Relaxed crystal structures

Sr4GeN4 (C2/c), relaxed in r2SCANh:
{"group": "C2/c", "cell": {"a": 6.702, "b": 11.88, "c": 8.487, "beta": 105.76}, "sites": [["Sr", "8f", 0.1488, 0.1128, 0.4424], ["Sr", "8f", 0.235, 0.3539, 0.133], ["Ge", "4e", 0, 0.6248, 0.25], ["N", "8f", 0.0474, 0.2702, 0.5922], ["N", "8f", 0.2456, 0.46, 0.8394]]}

Sr32Ge7RuN32 (C2), relaxed in r2SCANh:
{"group": "C2", "cell": {"a": 13.387, "b": 23.839, "c": 8.486, "beta": 105.79}, "sites": [["Ru", "2a", 0, 0.3083, 0], ["Ge", "2a", 0, 0.8124, 0], ["Ge", "4c", 0.2499, 0.5627, -0.0003], ["Ge", "2b", 0, 0.1872, 0.5], ["Ge", "2b", 0, 0.688, 0.5], ["Ge", "4c", 0.2492, 0.4374, 0.4995], ["Sr", "4c", 0.0743, 0.0558, 0.1926], ["Sr", "4c", 0.0741, 0.5573, 0.193], ["Sr", "4c", 0.3249, 0.3064, 0.1924], ["Sr", "4c", 0.3271, 0.8069, 0.1935], ["Sr", "4c", 0.0734, 0.4442, 0.6929], ["Sr", "4c", 0.0748, 0.9431, 0.6926], ["Sr", "4c", 0.3234, 0.6926, 0.6881], ["Sr", "4c", 0.3246, 0.1942, 0.694], ["Sr", "4c", 0.1181, 0.1756, 0.8813], ["Sr", "4c", 0.1184, 0.6771, 0.8827], ["Sr", "4c", 0.3671, 0.4263, 0.8821], ["Sr", "4c", 0.3669, 0.9302, 0.8855], ["Sr", "4c", 0.1146, 0.3236, 0.3772], ["Sr", "4c", 0.1193, 0.8231, 0.3841], ["Sr", "4c", 0.367, 0.572, 0.3836], ["Sr", "4c", 0.3677, 0.0733, 0.3824], ["N", "4c", 0.024, 0.1344, 0.3431], ["N", "4c", 0.0238, 0.6359, 0.3422], ["N", "4c", 0.2722, 0.3848, 0.341], ["N", "4c", 0.2753, 0.8851, 0.3433], ["N", "4c", 0.0254, 0.3702, 0.8552], ["N", "4c", 0.0233, 0.8645, 0.8415], ["N", "4c", 0.2748, 0.6149, 0.8425], ["N", "4c", 0.273, 0.115, 0.8413], ["N", "4c", 0.1225, 0.23, 0.5895], ["N", "4c", 0.123, 0.7303, 0.5896], ["N", "4c", 0.3735, 0.4788, 0.59], ["N", "4c", 0.3715, 0.9814, 0.5881], ["N", "4c", 0.1226, 0.2671, 0.0913], ["N", "4c", 0.1236, 0.7704, 0.0886], ["N", "4c", 0.3719, 0.5195, 0.0894], ["N", "4c", 0.3738, 0.0219, 0.0912]]}

Sr32PbGe7N32 (C2), relaxed in r2SCANh:
{"group": "C2", "cell": {"a": 13.507, "b": 23.871, "c": 8.502, "beta": 105.78}, "sites": [["Pb", "2a", 0, 0.3046, 0], ["Ge", "2a", 0, 0.8133, 0], ["Ge", "4c", 0.2485, 0.5615, -0.0015], ["Ge", "2b", 0, 0.1869, 0.5], ["Ge", "2b", 0, 0.6877, 0.5], ["Ge", "4c", 0.2516, 0.4381, 0.4993], ["Sr", "4c", 0.075, 0.056, 0.1932], ["Sr", "4c", 0.0735, 0.557, 0.1919], ["Sr", "4c", 0.3273, 0.3064, 0.1953], ["Sr", "4c", 0.321, 0.8057, 0.1941], ["Sr", "4c", 0.0774, 0.4446, 0.689], ["Sr", "4c", 0.0748, 0.9439, 0.6935], ["Sr", "4c", 0.3215, 0.6911, 0.6858], ["Sr", "4c", 0.3274, 0.1936, 0.6955], ["Sr", "4c", 0.1212, 0.1733, 0.8835], ["Sr", "4c", 0.121, 0.678, 0.8813], ["Sr", "4c", 0.3677, 0.4268, 0.8834], ["Sr", "4c", 0.3688, 0.9285, 0.8789], ["Sr", "4c", 0.1223, 0.3241, 0.395], ["Sr", "4c", 0.1154, 0.8236, 0.3814], ["Sr", "4c", 0.3667, 0.5725, 0.3827], ["Sr", "4c", 0.3691, 0.0733, 0.384], ["N", "4c", 0.0237, 0.1344, 0.3429], ["N", "4c", 0.0217, 0.6355, 0.3402], ["N", "4c", 0.2728, 0.3856, 0.3395], ["N", "4c", 0.2719, 0.8855, 0.3439], ["N", "4c", 0.0221, 0.3668, 0.8228], ["N", "4c", 0.0237, 0.8658, 0.8429], ["N", "4c", 0.2716, 0.6128, 0.8386], ["N", "4c", 0.2755, 0.1142, 0.8441], ["N", "4c", 0.1229, 0.2291, 0.5896], ["N", "4c", 0.1221, 0.7299, 0.5852], ["N", "4c", 0.3744, 0.4795, 0.5882], ["N", "4c", 0.3699, 0.9814, 0.5887], ["N", "4c", 0.1467, 0.2613, 0.0881], ["N", "4c", 0.1213, 0.7712, 0.0921], ["N", "4c", 0.3723, 0.5206, 0.0892], ["N", "4c", 0.3729, 0.0188, 0.088]]}

Sr32Ge7RuN32 (C2), relaxed in r2SCANh:
{"group": "C2", "cell": {"a": 19.863, "b": 11.919, "c": 13.388, "beta": 124.71}, "sites": [["Ru", "2a", 0, 0.6164, 0], ["Ge", "2b", 0, 0.6249, 0.5], ["Ge", "4c", 0.5001, 0.6256, 0.2504], ["Ge", "4c", 0.25, 0.3755, 0.1246], ["Ge", "4c", 0.2502, 0.3746, 0.6258], ["Sr", "4c", 0.0966, 0.1138, 0.1227], ["Sr", "4c", 0.0966, 0.1128, 0.6226], ["Sr", "4c", 0.5967, 0.1124, 0.3738], ["Sr", "4c", 0.5956, 0.1144, 0.874], ["Sr", "4c", 0.3462, 0.8876, 0.2474], ["Sr", "4c", 0.3436, 0.8852, 0.7444], ["Sr", "4c", 0.8469, 0.8868, 0.499], ["Sr", "4c", 0.8468, 0.8887, 0.9971], ["Sr", "4c", 0.441, 0.3537, 0.3379], ["Sr", "4c", 0.4425, 0.36, 0.8382], ["Sr", "4c", 0.9412, 0.3542, 0.5882], ["Sr", "4c", 0.941, 0.351, 0.0892], ["Sr", "4c", 0.1887, 0.6471, 0.2089], ["Sr", "4c", 0.1913, 0.6458, 0.7145], ["Sr", "4c", 0.6919, 0.6453, 0.465], ["Sr", "4c", 0.6917, 0.6458, 0.9624], ["N", "4c", 0.1716, 0.2704, 0.1095], ["N", "4c", 0.1712, 0.2701, 0.6097], ["N", "4c", 0.6706, 0.2693, 0.3577], ["N", "4c", 0.6711, 0.2708, 0.8604], ["N", "4c", 0.4215, 0.7303, 0.2355], ["N", "4c", 0.4202, 0.7296, 0.7325], ["N", "4c", 0.9208, 0.7292, 0.484], ["N", "4c", 0.9276, 0.7401, 0.9893], ["N", "4c", 0.2953, 0.4596, 0.2706], ["N", "4c", 0.2941, 0.4609, 0.7698], ["N", "4c", 0.7943, 0.4592, 0.5197], ["N", "4c", 0.7951, 0.4617, 0.0198], ["N", "4c", 0.046, 0.5344, 0.1458], ["N", "4c", 0.0443, 0.5407, 0.6456], ["N", "4c", 0.5444, 0.5386, 0.3941], ["N", "4c", 0.5455, 0.5441, 0.8964]]}

Sr32Ge8N31H (P1), relaxed in r2SCANh:
{"group": "P1", "cell": {"a": 13.675, "b": 13.65, "c": 8.486, "alpha": 97.39, "beta": 98.12, "gamma": 120.83}, "sites": [["H", "1a", 0.4888, 0.458, 0.0532], ["Ge", "1a", 0.1854, 0.3069, 0.0103], ["Ge", "1a", 0.6896, 0.3127, -0.0008], ["Ge", "1a", 0.1886, 0.8133, -0.0003], ["Ge", "1a", 0.6898, 0.8166, 0], ["Ge", "1a", 0.3124, 0.1889, 0.4942], ["Ge", "1a", 0.8096, 0.1866, 0.501], ["Ge", "1a", 0.3112, 0.684, 0.5004], ["Ge", "1a", 0.8138, 0.6888, 0.4986], ["Sr", "1a", 0.013, 0.1293, 0.1945], ["Sr", "1a", 0.5161, 0.1308, 0.1875], ["Sr", "1a", 0.0185, 0.6318, 0.1928], ["Sr", "1a", 0.5259, 0.6393, 0.1982], ["Sr", "1a", 0.3756, 0.4815, 0.8148], ["Sr", "1a", 0.8703, 0.4821, 0.8075], ["Sr", "1a", 0.368, 0.9794, 0.8015], ["Sr", "1a", 0.8666, 0.9801, 0.8061], ["Sr", "1a", 0.1312, 0.019, 0.6894], ["Sr", "1a", 0.6295, 0.019, 0.6928], ["Sr", "1a", 0.132, 0.5181, 0.6977], ["Sr", "1a", 0.6328, 0.5208, 0.6893], ["Sr", "1a", 0.4811, 0.372, 0.2947], ["Sr", "1a", 0.9775, 0.3676, 0.3107], ["Sr", "1a", 0.4802, 0.867, 0.3082], ["Sr", "1a", 0.9815, 0.8684, 0.3063], ["Sr", "1a", 0.4512, 0.2885, 0.8736], ["Sr", "1a", 0.9409, 0.2922, 0.8869], ["Sr", "1a", 0.4406, 0.7931, 0.8844], ["Sr", "1a", 0.9412, 0.7958, 0.8808], ["Sr", "1a", 0.1999, 0.0594, 0.1134], ["Sr", "1a", 0.7028, 0.0594, 0.1176], ["Sr", "1a", 0.2018, 0.5551, 0.1195], ["Sr", "1a", 0.7008, 0.5582, 0.1082], ["Sr", "1a", 0.2822, 0.436, 0.4027], ["Sr", "1a", 0.7947, 0.4434, 0.3822], ["Sr", "1a", 0.2968, 0.9439, 0.3787], ["Sr", "1a", 0.7959, 0.9425, 0.385], ["Sr", "1a", 0.0568, 0.2052, 0.6249], ["Sr", "1a", 0.563, 0.2079, 0.6078], ["Sr", "1a", 0.0592, 0.7057, 0.6176], ["Sr", "1a", 0.5592, 0.7074, 0.6211], ["N", "1a", 0.3867, 0.1625, 0.3323], ["N", "1a", 0.8846, 0.1576, 0.3435], ["N", "1a", 0.3858, 0.6517, 0.341], ["N", "1a", 0.888, 0.6586, 0.3398], ["N", "1a", 0.3405, 0.1078, 0.6459], ["N", "1a", 0.838, 0.1104, 0.6587], ["N", "1a", 0.3408, 0.6085, 0.6611], ["N", "1a", 0.8432, 0.6131, 0.6581], ["N", "1a", 0.1646, 0.3897, 0.8495], ["N", "1a", 0.661, 0.3883, 0.8384], ["N", "1a", 0.1598, 0.8898, 0.841], ["N", "1a", 0.6585, 0.8935, 0.8456], ["N", "1a", 0.1043, 0.3383, 0.1597], ["N", "1a", 0.6137, 0.3404, 0.1581], ["N", "1a", 0.1127, 0.8422, 0.1577], ["N", "1a", 0.6127, 0.8423, 0.1602], ["N", "1a", 0.3953, 0.354, 0.5871], ["N", "1a", 0.8909, 0.3515, 0.5909], ["N", "1a", 0.3923, 0.8486, 0.5859], ["N", "1a", 0.8956, 0.8538, 0.5868], ["N", "1a", 0.1475, 0.1119, 0.4112], ["N", "1a", 0.6441, 0.107, 0.4103], ["N", "1a", 0.1464, 0.6031, 0.4132], ["N", "1a", 0.6487, 0.6097, 0.4146], ["N", "1a", 0.8534, 0.3914, 0.0869], ["N", "1a", 0.3534, 0.8919, 0.0878], ["N", "1a", 0.8536, 0.8953, 0.0915], ["N", "1a", 0.0941, 0.1406, 0.9064], ["N", "1a", 0.6029, 0.1477, 0.9077], ["N", "1a", 0.1081, 0.6484, 0.9114], ["N", "1a", 0.6127, 0.6555, 0.9029]]}

Sr32Ge8N31Cl (P1), relaxed in r2SCANh:
{"group": "P1", "cell": {"a": 14.065, "b": 12.968, "c": 8.765, "alpha": 98.74, "beta": 96.77, "gamma": 121.27}, "sites": [["Cl", "1a", 0.4061, 0.3916, 0.1464], ["Ge", "1a", 0.1563, 0.2852, -0.0321], ["Ge", "1a", 0.6899, 0.3136, 0.0103], ["Ge", "1a", 0.1842, 0.817, 0.0092], ["Ge", "1a", 0.6742, 0.8085, -0.0011], ["Ge", "1a", 0.3281, 0.1999, 0.5125], ["Ge", "1a", 0.8103, 0.1865, 0.4855], ["Ge", "1a", 0.3133, 0.688, 0.4939], ["Ge", "1a", 0.8239, 0.6933, 0.5052], ["Sr", "1a", 0.0025, 0.1174, 0.168], ["Sr", "1a", 0.512, 0.1284, 0.1896], ["Sr", "1a", 0.0125, 0.6267, 0.1869], ["Sr", "1a", 0.5277, 0.6485, 0.2069], ["Sr", "1a", 0.3514, 0.4616, 0.79], ["Sr", "1a", 0.8654, 0.4699, 0.7934], ["Sr", "1a", 0.3622, 0.9714, 0.7992], ["Sr", "1a", 0.8396, 0.9448, 0.7559], ["Sr", "1a", 0.1414, 0.047, 0.7314], ["Sr", "1a", 0.6295, 0.023, 0.7045], ["Sr", "1a", 0.1297, 0.5308, 0.705], ["Sr", "1a", 0.6488, 0.5497, 0.7513], ["Sr", "1a", 0.549, 0.4007, 0.3888], ["Sr", "1a", 0.9936, 0.3743, 0.3054], ["Sr", "1a", 0.4873, 0.8805, 0.3122], ["Sr", "1a", 0.9895, 0.8763, 0.3206], ["Sr", "1a", 0.4662, 0.2909, 0.89], ["Sr", "1a", 0.9407, 0.2736, 0.879], ["Sr", "1a", 0.4464, 0.7861, 0.893], ["Sr", "1a", 0.9576, 0.7972, 0.8982], ["Sr", "1a", 0.2275, 0.0865, 0.1508], ["Sr", "1a", 0.7144, 0.0835, 0.1114], ["Sr", "1a", 0.2123, 0.5697, 0.1182], ["Sr", "1a", 0.7164, 0.5781, 0.139], ["Sr", "1a", 0.2804, 0.4141, 0.3824], ["Sr", "1a", 0.8003, 0.4207, 0.3821], ["Sr", "1a", 0.2855, 0.921, 0.3898], ["Sr", "1a", 0.7837, 0.9263, 0.3646], ["Sr", "1a", 0.0356, 0.2049, 0.5963], ["Sr", "1a", 0.5538, 0.2072, 0.6163], ["Sr", "1a", 0.0501, 0.721, 0.6152], ["Sr", "1a", 0.5365, 0.6981, 0.6096], ["N", "1a", 0.3974, 0.1605, 0.355], ["N", "1a", 0.882, 0.1489, 0.3245], ["N", "1a", 0.3848, 0.6507, 0.3364], ["N", "1a", 0.8876, 0.6515, 0.34], ["N", "1a", 0.3318, 0.1019, 0.6498], ["N", "1a", 0.8127, 0.086, 0.617], ["N", "1a", 0.3232, 0.5953, 0.6374], ["N", "1a", 0.826, 0.5949, 0.6416], ["N", "1a", 0.152, 0.396, 0.8472], ["N", "1a", 0.6775, 0.4076, 0.8713], ["N", "1a", 0.1747, 0.9144, 0.8744], ["N", "1a", 0.6588, 0.8935, 0.851], ["N", "1a", 0.1174, 0.3439, 0.1574], ["N", "1a", 0.6292, 0.3531, 0.1772], ["N", "1a", 0.1181, 0.8563, 0.1743], ["N", "1a", 0.6159, 0.8612, 0.163], ["N", "1a", 0.4408, 0.3698, 0.6187], ["N", "1a", 0.9209, 0.3568, 0.5832], ["N", "1a", 0.4174, 0.8606, 0.5897], ["N", "1a", 0.9429, 0.8607, 0.6018], ["N", "1a", 0.1782, 0.1646, 0.4228], ["N", "1a", 0.6609, 0.1513, 0.4107], ["N", "1a", 0.161, 0.6437, 0.4106], ["N", "1a", 0.6761, 0.6641, 0.4355], ["N", "1a", 0.8404, 0.3514, 0.082], ["N", "1a", 0.3358, 0.8574, 0.0846], ["N", "1a", 0.8228, 0.8375, 0.0727], ["N", "1a", 0.0196, 0.1264, 0.8814], ["N", "1a", 0.576, 0.1434, 0.9056], ["N", "1a", 0.0724, 0.6484, 0.9051], ["N", "1a", 0.5565, 0.638, 0.9151]]}
